Relaxed structures: Fm-3m LaN(100) on P63/mmc MoS2(0001)

3 cells of LaN(100) on 5 of MoS2(0001), with [001] along [1-100]; the film is strained by +4.0% and +0.0% in the plane and −0.9% along its normal. The learned potential PET-MAD placed the film on the substrate, for up to three pairs of terminations. DFT then relaxed up to 6 Å on each side of the interface, with the rest of the substrate held and the rest of the film rigid, and the same atoms of each slab alone.

The interface (27 La, 20 Mo, 27 N and 40 S atoms), relaxed in r2SCAN+rVV10:
114
Lattice="0 5.4989 0 -7.9369 -2.7494 0 0 0 60.48" pbc="T T F"
S -6.351 -1.832 7.662
S -4.763 0.918 7.662
S -1.589 0.918 7.662
S -3.176 3.667 7.662
S -0.001 3.667 7.662
Mo -4.764 -0.916 9.217
Mo -6.352 1.833 9.217
Mo -3.177 1.833 9.217
Mo -0.002 1.833 9.217
Mo -1.59 4.583 9.217
S -6.352 -1.831 10.773
S -4.764 0.918 10.773
S -1.589 0.918 10.773
S -3.177 3.668 10.773
S -0.002 3.668 10.773
S -4.762 -0.916 13.823
S -6.349 1.833 13.823
S -3.175 1.833 13.823
S 0 1.833 13.823
S -1.587 4.582 13.823
Mo -6.349 -1.833 15.378
Mo -4.762 0.916 15.378
Mo -1.587 0.916 15.378
Mo -3.175 3.666 15.378
Mo 0 3.666 15.378
S -4.762 -0.916 16.934
S -6.349 1.833 16.934
S -3.175 1.833 16.934
S 0 1.833 16.934
S -1.587 4.582 16.934
S -6.349 -1.833 20.024
S -4.762 0.916 20.024
S -1.587 0.916 20.024
S -3.175 3.666 20.024
S 0 3.666 20.024
Mo -4.762 -0.916 21.58
Mo -6.349 1.833 21.58
Mo -3.175 1.833 21.58
Mo 0 1.833 21.58
Mo -1.587 4.582 21.58
S -6.349 -1.833 23.135
S -4.762 0.916 23.135
S -1.587 0.916 23.135
S -3.175 3.666 23.135
S 0 3.666 23.135
S -4.766 -0.92 26.18
S -6.356 1.833 26.179
S -3.181 1.83 26.18
S -0.004 1.832 26.184
S -1.591 4.583 26.179
Mo -6.351 -1.835 27.737
Mo -4.77 0.913 27.732
Mo -1.595 0.914 27.736
Mo -3.177 3.663 27.733
Mo -0.006 3.669 27.735
S -4.753 -0.913 29.304
S -6.352 1.826 29.301
S -3.192 1.837 29.302
S -0.005 1.824 29.292
S -1.597 4.579 29.303
La -2.756 0.326 32.161
La -5.395 3.07 32.159
La -0.114 3.274 32.166
N -0.017 0.241 32.365
N -5.29 0.661 32.375
N -2.664 3.403 32.374
La -5.383 0.369 34.722
La -0.093 0.411 34.721
N -2.724 0.476 34.685
La -2.742 3.118 34.723
N -5.38 3.234 34.683
N -0.085 3.179 34.666
N -5.375 0.417 37.345
La -2.729 0.417 37.345
N -0.084 0.417 37.345
La -5.375 3.167 37.345
N -2.729 3.167 37.345
La -0.084 3.166 37.345
La -5.375 0.417 39.968
N -2.729 0.417 39.968
La -0.084 0.417 39.968
N -5.375 3.167 39.968
La -2.729 3.167 39.968
N -0.084 3.166 39.968
N -5.375 0.417 42.59
La -2.729 0.417 42.59
N -0.084 0.417 42.59
La -5.375 3.167 42.59
N -2.729 3.167 42.59
La -0.084 3.166 42.59
La -5.375 0.417 45.212
N -2.729 0.417 45.212
La -0.084 0.417 45.212
N -5.375 3.167 45.212
La -2.729 3.167 45.212
N -0.084 3.166 45.212
N -5.375 0.417 47.835
La -2.729 0.417 47.835
N -0.084 0.417 47.835
La -5.375 3.167 47.835
N -2.729 3.167 47.835
La -0.084 3.166 47.835
La -5.374 0.417 50.404
La -0.083 0.417 50.404
La -2.728 3.166 50.404
N -2.73 0.42 50.487
N -5.376 3.169 50.487
N -0.085 3.169 50.487
N -5.372 0.406 52.81
N -0.081 0.406 52.81
N -2.726 3.156 52.81
La -2.728 0.416 52.894
La -5.373 3.165 52.894
La -0.082 3.165 52.894

The strained slab of Fm-3m LaN(100) alone (27 La and 27 N atoms), relaxed in r2SCAN+rVV10:
54
Lattice="0 5.4989 0 -7.9369 -2.7494 0 0 0 34.56" pbc="T T F"
La -2.72 0.335 6.884
La -5.365 3.084 6.884
La -0.074 3.084 6.884
N -5.393 0.692 7.022
N -0.102 0.693 7.022
N -2.749 3.442 7.022
N -2.724 0.467 9.335
N -5.37 3.216 9.335
N -0.079 3.216 9.335
La -5.371 0.355 9.404
La -0.08 0.355 9.403
La -2.726 3.105 9.403
N -5.374 0.419 12.034
La -2.728 0.419 12.034
N -0.083 0.419 12.034
La -5.374 3.168 12.034
N -2.728 3.168 12.034
La -0.083 3.168 12.034
La -5.374 0.419 14.656
N -2.728 0.419 14.656
La -0.083 0.419 14.656
N -5.374 3.168 14.656
La -2.728 3.168 14.656
N -0.083 3.168 14.656
N -5.374 0.419 17.278
La -2.728 0.419 17.278
N -0.083 0.419 17.278
La -5.374 3.168 17.278
N -2.728 3.168 17.278
La -0.083 3.168 17.278
La -5.374 0.419 19.901
N -2.728 0.419 19.901
La -0.083 0.419 19.901
N -5.374 3.168 19.901
La -2.728 3.168 19.901
N -0.083 3.168 19.901
N -5.374 0.419 22.523
La -2.728 0.419 22.523
N -0.083 0.419 22.523
La -5.374 3.168 22.523
N -2.728 3.168 22.523
La -0.083 3.168 22.523
La -5.373 0.418 25.093
La -0.081 0.418 25.093
La -2.727 3.168 25.093
N -2.729 0.421 25.175
N -5.375 3.171 25.175
N -0.083 3.171 25.175
N -5.371 0.408 27.498
N -0.08 0.408 27.498
N -2.725 3.157 27.498
La -2.727 0.417 27.582
La -5.372 3.167 27.582
La -0.081 3.167 27.582
